Relaxed structures from a DFT study of C on As's site at the Ga core of the perfect 60° dislocation in GaAs (F-43m)

They can include metastable forms and reference structures, such as a clean host or a free molecule. Learned potentials proposed many of the starting structures, and made any amorphous part.

The host alone in the dipole's cell (288 As and 288 Ga atoms), relaxed in r2SCAN:
576
Lattice="18.9511 -19.7375 -0.8986 22.6495 19.7375 0.508 0 0 16.0337" pbc="T T T"
As 24.823 -0.433 -0.228
As 23.016 -3.708 0.013
Ga 18.337 -2.88 -0.001
Ga 25.321 -2.87 0.015
Ga 23.182 -6.172 0.142
As 16.101 -3.754 0.086
As 20.647 -16.86 0.211
Ga 23.027 -16.026 0.207
As 23.191 -13.558 0.237
As 25.608 -10.275 0.231
Ga 20.929 -9.452 0.223
As 20.875 -6.992 0.164
As 27.959 -6.92 0.207
Ga 16.269 -6.194 0.224
As 30.337 -3.434 0.189
Ga 16.125 -16.035 0.269
As 16.278 -13.581 0.328
Ga 25.555 -12.766 0.252
Ga 18.582 -12.74 0.267
As 18.625 -10.285 0.267
Ga 27.954 -9.44 0.271
Ga 30.3 -5.991 0.273
Ga 14.071 -9.479 0.387
As 14.013 -7.058 0.391
Ga 11.645 -3.018 0.418
As 11.138 -0.644 0.386
As 11.786 -10.288 0.512
Ga 32.877 -2.737 0.495
Ga 9.475 -6.369 0.622
As 7.162 -7.049 0.726
As 9.471 -3.987 0.746
As 40.427 -0.436 0.665
As 33.503 -0.316 0.738
Ga 35.915 0.446 0.695
As 36.463 2.869 0.839
Ga 5.17 -2.857 0.877
Ga 1.199 0.442 1.049
Ga 32.139 3.972 1.009
Ga 34.446 7.045 0.962
As 5.709 -0.441 1.074
Ga 8.135 0.33 1.068
As 8.823 2.743 1.139
As 29.903 3.112 1.144
As 32.132 6.36 1.061
Ga 27.562 7.076 1.241
Ga 29.815 10.281 1.165
Ga 11.358 3.449 1.265
As 11.316 6.002 1.25
Ga 13.651 6.923 1.327
As 13.657 9.445 1.275
As 27.523 9.496 1.258
Ga 16.002 10.272 1.349
Ga 25.331 13.589 1.341
Ga 25.445 3.744 1.413
As 18.405 6.152 1.408
As 25.314 6.189 1.353
Ga 20.711 6.983 1.403
As 20.669 9.444 1.377
Ga 22.973 10.281 1.352
As 23.027 12.738 1.381
As 16.063 12.761 1.355
Ga 18.424 13.557 1.398
As 25.502 16.041 1.421
As 14.446 -0.544 1.544
As 16.253 2.834 1.462
As 23.211 2.861 1.504
Ga 18.554 3.686 1.491
As 18.621 16.022 1.459
Ga 20.996 16.864 1.467
Ga 16.675 0.386 1.668
Ga 23.619 0.422 1.732
As 21.364 -0.441 1.75
As 28.274 -0.357 1.774
As 19.521 -3.717 2.025
Ga 21.796 -2.881 1.987
As 26.605 -3.656 2.064
Ga 14.933 -2.929 2.073
Ga 28.949 -2.77 2.122
Ga 30.269 0.905 2.066
Ga 19.539 -16.022 2.223
Ga 22.041 -12.734 2.242
As 22.094 -10.268 2.229
Ga 24.425 -9.453 2.225
As 17.422 -7.013 2.228
As 24.39 -6.977 2.162
Ga 19.7 -6.171 2.16
Ga 26.717 -6.137 2.187
As 17.202 -16.883 2.26
As 19.712 -13.564 2.263
Ga 15.183 -12.728 2.347
As 29.119 -10.318 2.294
Ga 17.485 -9.459 2.277
As 31.476 -6.886 2.308
As 15.201 -10.294 2.376
Ga 12.872 -6.264 2.413
As 12.751 -3.852 2.401
Ga 10.64 -9.52 2.54
Ga 33.854 -6.121 2.454
As 34.014 -3.636 2.506
As 10.615 -7.122 2.599
Ga 36.451 -2.861 2.57
As 36.97 -0.431 2.688
Ga 39.353 0.422 2.678
Ga 6.074 -6.207 2.755
Ga 8.461 -3.095 2.793
Ga 32.571 0.732 2.786
As 6.158 -3.776 2.856
Ga 35.464 3.79 2.863
As 35.541 6.213 2.944
As 2.271 -0.415 3.047
As 33.173 3.087 2.981
As 9.049 -0.728 3.095
Ga 4.65 0.436 3.077
As 5.206 2.863 3.107
Ga 7.654 3.62 3.138
Ga 30.997 7.117 3.089
As 30.966 9.518 3.147
Ga 28.761 3.906 3.167
As 7.761 6.112 3.162
As 28.719 6.313 3.228
Ga 10.14 6.889 3.234
As 12.668 2.704 3.308
As 24.113 9.457 3.348
Ga 12.488 10.319 3.259
Ga 26.394 10.307 3.279
As 26.425 12.742 3.329
Ga 13.146 0.234 3.427
As 26.598 2.915 3.423
Ga 14.988 3.636 3.423
As 14.879 6.122 3.355
As 21.883 6.16 3.412
Ga 17.206 6.966 3.398
Ga 24.161 7.008 3.362
As 17.179 9.444 3.362
Ga 19.508 10.264 3.381
As 19.571 12.73 3.399
Ga 21.9 13.565 3.395
Ga 24.432 16.89 3.441
As 19.766 2.858 3.521
Ga 22.039 3.704 3.493
As 22.097 16.023 3.461
As 17.899 -0.446 3.72
Ga 20.159 0.411 3.713
Ga 27.043 0.499 3.725
As 24.823 -0.433 3.78
As 23.016 -3.708 4.021
Ga 18.337 -2.88 4.007
Ga 25.322 -2.869 4.023
As 16.101 -3.754 4.095
As 20.647 -16.86 4.219
Ga 23.027 -16.026 4.216
As 23.191 -13.558 4.245
As 25.608 -10.275 4.24
Ga 20.929 -9.452 4.231
As 20.875 -6.992 4.172
As 27.959 -6.92 4.215
Ga 16.269 -6.194 4.232
Ga 23.182 -6.172 4.15
As 30.337 -3.434 4.198
Ga 16.125 -16.035 4.278
As 16.277 -13.581 4.336
Ga 25.555 -12.766 4.26
Ga 18.582 -12.74 4.275
As 18.625 -10.285 4.276
Ga 27.954 -9.44 4.279
Ga 30.3 -5.991 4.281
Ga 14.071 -9.479 4.395
As 14.013 -7.058 4.399
Ga 11.645 -3.018 4.426
As 11.138 -0.644 4.394
As 11.786 -10.288 4.521
Ga 32.876 -2.737 4.503
Ga 9.475 -6.369 4.631
As 7.162 -7.049 4.735
As 40.427 -0.436 4.673
As 33.502 -0.316 4.747
Ga 35.914 0.447 4.703
As 9.471 -3.987 4.754
As 36.462 2.869 4.847
Ga 5.17 -2.857 4.886
Ga 32.139 3.971 5.017
Ga 34.446 7.045 4.97
As 5.709 -0.441 5.083
Ga 8.135 0.33 5.077
Ga 1.199 0.442 5.057
As 8.823 2.743 5.147
As 32.133 6.36 5.07
As 29.903 3.112 5.153
Ga 27.562 7.076 5.25
Ga 29.815 10.281 5.173
Ga 11.358 3.449 5.274
As 11.316 6.002 5.259
Ga 13.651 6.923 5.335
As 13.657 9.445 5.284
As 27.523 9.496 5.267
Ga 25.331 13.589 5.35
Ga 25.445 3.744 5.421
As 18.405 6.152 5.416
As 25.314 6.189 5.362
Ga 20.711 6.983 5.412
As 20.669 9.444 5.385
Ga 16.002 10.272 5.357
Ga 22.973 10.281 5.36
As 23.027 12.738 5.39
As 16.063 12.76 5.363
Ga 18.424 13.557 5.406
As 25.502 16.041 5.429
As 16.253 2.834 5.471
As 23.211 2.861 5.513
Ga 18.554 3.686 5.5
As 18.621 16.022 5.467
Ga 20.996 16.864 5.475
As 14.446 -0.544 5.553
Ga 16.675 0.386 5.676
Ga 23.619 0.422 5.741
As 21.364 -0.441 5.759
As 28.274 -0.356 5.782
As 19.521 -3.717 6.034
Ga 21.796 -2.881 5.995
As 26.605 -3.656 6.072
Ga 14.933 -2.929 6.081
Ga 28.949 -2.77 6.13
Ga 30.269 0.906 6.077
Ga 19.539 -16.022 6.232
Ga 22.041 -12.734 6.25
As 22.094 -10.268 6.238
Ga 24.425 -9.453 6.234
As 17.422 -7.013 6.237
As 24.39 -6.977 6.17
Ga 19.7 -6.171 6.168
Ga 26.717 -6.137 6.195
As 17.202 -16.882 6.268
As 19.712 -13.564 6.272
As 29.119 -10.318 6.302
Ga 17.485 -9.459 6.285
As 31.476 -6.886 6.316
Ga 15.183 -12.728 6.355
As 15.201 -10.294 6.384
Ga 12.872 -6.264 6.421
As 12.751 -3.852 6.409
Ga 10.64 -9.52 6.548
Ga 33.854 -6.121 6.463
As 34.014 -3.636 6.514
As 10.615 -7.122 6.607
Ga 36.451 -2.861 6.578
As 36.97 -0.431 6.696
Ga 39.354 0.422 6.686
Ga 6.074 -6.207 6.763
Ga 8.461 -3.095 6.801
Ga 32.571 0.732 6.795
As 6.158 -3.776 6.864
Ga 35.465 3.791 6.872
As 33.173 3.087 6.99
As 35.541 6.213 6.953
As 9.049 -0.728 7.103
As 2.271 -0.415 7.055
Ga 4.65 0.436 7.085
As 5.206 2.863 7.116
Ga 7.654 3.619 7.146
Ga 30.997 7.117 7.097
Ga 28.761 3.906 7.175
As 7.761 6.112 7.17
As 28.718 6.313 7.236
Ga 10.14 6.889 7.242
As 30.966 9.518 7.155
As 12.668 2.704 7.316
Ga 12.488 10.319 7.267
Ga 26.394 10.306 7.287
As 26.425 12.742 7.337
Ga 13.146 0.233 7.435
As 26.598 2.915 7.431
Ga 14.988 3.636 7.431
As 14.879 6.122 7.363
As 21.883 6.16 7.421
Ga 17.206 6.966 7.406
Ga 24.161 7.008 7.37
As 17.179 9.444 7.37
As 24.113 9.457 7.357
Ga 19.508 10.264 7.389
As 19.571 12.73 7.407
Ga 21.9 13.565 7.404
Ga 24.432 16.89 7.449
As 19.766 2.858 7.529
Ga 22.039 3.704 7.501
As 22.097 16.023 7.469
As 17.899 -0.446 7.728
Ga 20.159 0.411 7.721
Ga 27.043 0.499 7.733
As 24.823 -0.433 7.789
As 23.016 -3.708 8.029
Ga 18.337 -2.88 8.016
Ga 25.321 -2.87 8.032
As 16.101 -3.754 8.103
As 20.647 -16.86 8.228
Ga 23.027 -16.026 8.224
As 25.608 -10.275 8.248
Ga 20.929 -9.452 8.24
As 20.875 -6.992 8.18
As 27.959 -6.92 8.224
Ga 16.269 -6.194 8.241
Ga 23.182 -6.172 8.159
As 30.337 -3.434 8.206
Ga 16.125 -16.035 8.286
As 16.278 -13.581 8.345
As 23.191 -13.558 8.253
Ga 25.555 -12.766 8.269
Ga 18.582 -12.74 8.283
As 18.625 -10.285 8.284
Ga 27.954 -9.44 8.288
Ga 30.3 -5.991 8.289
Ga 14.071 -9.479 8.404
As 14.013 -7.058 8.408
Ga 11.645 -3.018 8.434
As 11.139 -0.644 8.402
As 11.786 -10.288 8.529
Ga 32.877 -2.737 8.512
Ga 9.475 -6.369 8.639
As 7.162 -7.049 8.743
As 40.427 -0.436 8.682
Ga 35.915 0.446 8.711
As 9.471 -3.987 8.763
As 33.503 -0.316 8.755
Ga 5.17 -2.857 8.894
As 36.463 2.869 8.856
Ga 32.139 3.972 9.026
Ga 34.446 7.045 8.979
As 5.709 -0.441 9.091
Ga 8.135 0.33 9.085
Ga 1.199 0.442 9.066
As 32.132 6.36 9.078
As 8.823 2.743 9.156
As 29.903 3.112 9.161
Ga 29.815 10.281 9.182
Ga 11.358 3.449 9.282
As 11.316 6.002 9.267
Ga 13.651 6.923 9.344
Ga 27.562 7.076 9.258
As 13.657 9.445 9.292
As 27.523 9.496 9.275
Ga 25.445 3.744 9.429
As 18.405 6.152 9.424
As 25.314 6.189 9.37
Ga 20.711 6.983 9.42
As 20.669 9.444 9.394
Ga 16.002 10.272 9.366
Ga 22.973 10.281 9.369
As 23.027 12.738 9.398
As 16.063 12.761 9.371
Ga 18.424 13.557 9.414
Ga 25.331 13.589 9.358
As 25.503 16.041 9.438
As 16.253 2.834 9.479
As 23.211 2.861 9.521
Ga 18.554 3.686 9.508
As 18.621 16.022 9.476
Ga 20.996 16.864 9.484
As 14.446 -0.544 9.561
Ga 16.675 0.386 9.685
Ga 23.619 0.422 9.749
As 21.364 -0.441 9.767
As 28.274 -0.356 9.79
As 19.521 -3.717 10.042
Ga 21.796 -2.881 10.003
As 26.605 -3.656 10.08
Ga 14.933 -2.929 10.089
Ga 28.949 -2.77 10.138
Ga 30.269 0.905 10.083
Ga 19.539 -16.022 10.24
As 22.094 -10.268 10.246
Ga 24.424 -9.453 10.242
As 17.422 -7.013 10.245
As 24.39 -6.977 10.179
Ga 19.7 -6.171 10.177
Ga 26.717 -6.137 10.203
As 17.202 -16.883 10.277
As 19.712 -13.564 10.28
Ga 22.041 -12.734 10.258
As 29.119 -10.318 10.311
Ga 17.485 -9.459 10.294
As 31.476 -6.886 10.325
Ga 15.183 -12.728 10.363
As 15.201 -10.294 10.393
Ga 12.872 -6.264 10.43
As 12.751 -3.852 10.418
Ga 33.854 -6.121 10.471
As 34.014 -3.636 10.523
Ga 10.64 -9.52 10.557
As 10.615 -7.122 10.616
Ga 36.451 -2.861 10.587
As 36.97 -0.431 10.704
Ga 39.353 0.422 10.695
Ga 6.074 -6.207 10.772
Ga 8.461 -3.095 10.809
Ga 32.571 0.732 10.803
As 6.158 -3.776 10.873
Ga 35.464 3.791 10.88
As 33.173 3.087 10.998
As 35.541 6.213 10.961
As 9.049 -0.728 11.112
As 2.271 -0.415 11.064
Ga 4.65 0.436 11.094
As 5.206 2.863 11.124
Ga 30.997 7.117 11.106
Ga 7.654 3.619 11.155
Ga 28.761 3.906 11.183
As 7.761 6.112 11.179
As 28.719 6.313 11.245
As 30.966 9.518 11.164
As 12.668 2.704 11.325
Ga 10.14 6.889 11.251
Ga 12.488 10.319 11.275
Ga 26.394 10.307 11.296
As 26.425 12.742 11.345
Ga 13.146 0.234 11.443
As 26.598 2.915 11.44
Ga 14.988 3.636 11.44
As 14.879 6.122 11.371
As 21.883 6.16 11.429
Ga 17.206 6.966 11.415
Ga 24.161 7.008 11.378
As 17.179 9.444 11.379
As 24.113 9.457 11.365
Ga 19.508 10.264 11.398
As 19.571 12.73 11.416
Ga 21.9 13.565 11.412
As 19.766 2.858 11.538
Ga 22.039 3.704 11.509
As 22.097 16.023 11.478
Ga 24.432 16.89 11.457
As 17.899 -0.446 11.737
Ga 20.159 0.411 11.73
Ga 27.043 0.499 11.742
As 24.823 -0.433 11.797
As 23.016 -3.708 12.038
Ga 18.337 -2.88 12.024
Ga 25.322 -2.869 12.04
As 16.101 -3.754 12.112
As 20.647 -16.86 12.236
Ga 23.027 -16.026 12.232
Ga 20.929 -9.452 12.248
As 20.875 -6.992 12.189
As 27.959 -6.92 12.232
Ga 16.269 -6.194 12.249
Ga 23.182 -6.172 12.167
As 30.337 -3.434 12.215
Ga 16.125 -16.035 12.294
As 23.191 -13.558 12.262
Ga 25.555 -12.766 12.277
Ga 18.582 -12.74 12.292
As 18.625 -10.285 12.293
As 25.608 -10.275 12.256
Ga 27.954 -9.44 12.296
Ga 30.3 -5.991 12.298
As 16.277 -13.581 12.353
Ga 14.071 -9.479 12.412
As 14.013 -7.058 12.416
Ga 11.645 -3.018 12.443
As 11.138 -0.644 12.411
As 11.786 -10.288 12.538
Ga 32.876 -2.737 12.52
Ga 9.475 -6.369 12.647
As 40.427 -0.436 12.69
Ga 35.914 0.447 12.72
As 7.162 -7.049 12.752
As 9.471 -3.987 12.771
As 33.502 -0.316 12.764
Ga 5.17 -2.857 12.902
As 36.462 2.869 12.864
Ga 32.139 3.972 13.034
Ga 34.446 7.045 12.987
As 5.709 -0.441 13.099
Ga 8.135 0.33 13.094
Ga 1.199 0.442 13.074
As 32.133 6.36 13.087
As 8.823 2.743 13.164
As 29.903 3.112 13.17
Ga 29.815 10.281 13.19
Ga 11.358 3.449 13.29
As 11.316 6.002 13.276
Ga 27.562 7.076 13.266
As 13.657 9.445 13.301
As 27.523 9.496 13.284
Ga 25.445 3.744 13.438
As 18.405 6.152 13.433
As 25.314 6.189 13.379
Ga 13.651 6.923 13.352
Ga 20.711 6.983 13.429
As 20.669 9.444 13.402
Ga 16.002 10.272 13.374
Ga 22.973 10.281 13.377
As 23.027 12.738 13.406
As 16.063 12.76 13.38
Ga 18.424 13.557 13.423
Ga 25.331 13.589 13.366
As 25.502 16.041 13.446
As 16.253 2.834 13.488
As 23.211 2.861 13.529
Ga 18.554 3.686 13.516
As 18.621 16.022 13.484
Ga 20.996 16.864 13.492
As 14.446 -0.544 13.57
Ga 16.675 0.386 13.693
As 21.364 -0.441 13.775
As 28.274 -0.356 13.799
Ga 23.619 0.422 13.758
Ga 21.796 -2.881 14.012
As 19.521 -3.717 14.05
As 26.605 -3.656 14.089
Ga 14.933 -2.929 14.098
Ga 28.949 -2.77 14.147
Ga 30.269 0.906 14.093
Ga 19.539 -16.022 14.248
As 24.39 -6.977 14.187
Ga 19.7 -6.171 14.185
Ga 26.717 -6.137 14.212
As 17.202 -16.883 14.285
As 19.712 -13.564 14.289
Ga 22.041 -12.734 14.267
As 22.094 -10.268 14.255
As 29.119 -10.318 14.319
Ga 17.485 -9.459 14.302
Ga 24.425 -9.453 14.25
As 17.422 -7.013 14.254
As 31.476 -6.886 14.333
Ga 15.183 -12.728 14.372
As 15.201 -10.294 14.401
Ga 12.872 -6.264 14.438
As 12.751 -3.852 14.426
Ga 33.854 -6.121 14.479
As 34.014 -3.636 14.531
Ga 10.64 -9.52 14.565
As 10.615 -7.122 14.624
Ga 36.451 -2.861 14.595
As 36.97 -0.431 14.712
Ga 39.354 0.422 14.703
Ga 6.074 -6.207 14.78
Ga 8.461 -3.095 14.818
Ga 32.571 0.732 14.812
As 6.158 -3.776 14.881
Ga 35.465 3.791 14.888
As 33.173 3.087 15.007
As 35.541 6.213 14.97
As 9.049 -0.728 15.12
As 2.271 -0.415 15.072
Ga 4.65 0.436 15.102
As 5.206 2.863 15.133
Ga 30.997 7.117 15.114
Ga 7.654 3.62 15.163
Ga 28.761 3.906 15.192
As 7.761 6.112 15.187
As 30.966 9.518 15.172
As 12.668 2.704 15.333
As 28.718 6.313 15.253
Ga 10.14 6.889 15.259
Ga 12.488 10.319 15.284
Ga 26.394 10.306 15.304
As 26.598 2.915 15.448
Ga 14.988 3.636 15.448
As 14.879 6.122 15.38
As 21.883 6.16 15.438
Ga 17.206 6.966 15.423
Ga 24.161 7.008 15.387
As 17.179 9.444 15.387
As 24.113 9.457 15.373
Ga 19.508 10.264 15.406
As 19.571 12.73 15.424
As 26.425 12.742 15.354
Ga 21.9 13.565 15.42
Ga 13.146 0.233 15.452
As 19.766 2.858 15.546
Ga 22.039 3.704 15.518
As 22.097 16.023 15.486
Ga 24.432 16.89 15.466
As 17.899 -0.446 15.745
Ga 20.159 0.411 15.738
Ga 27.043 0.499 15.75
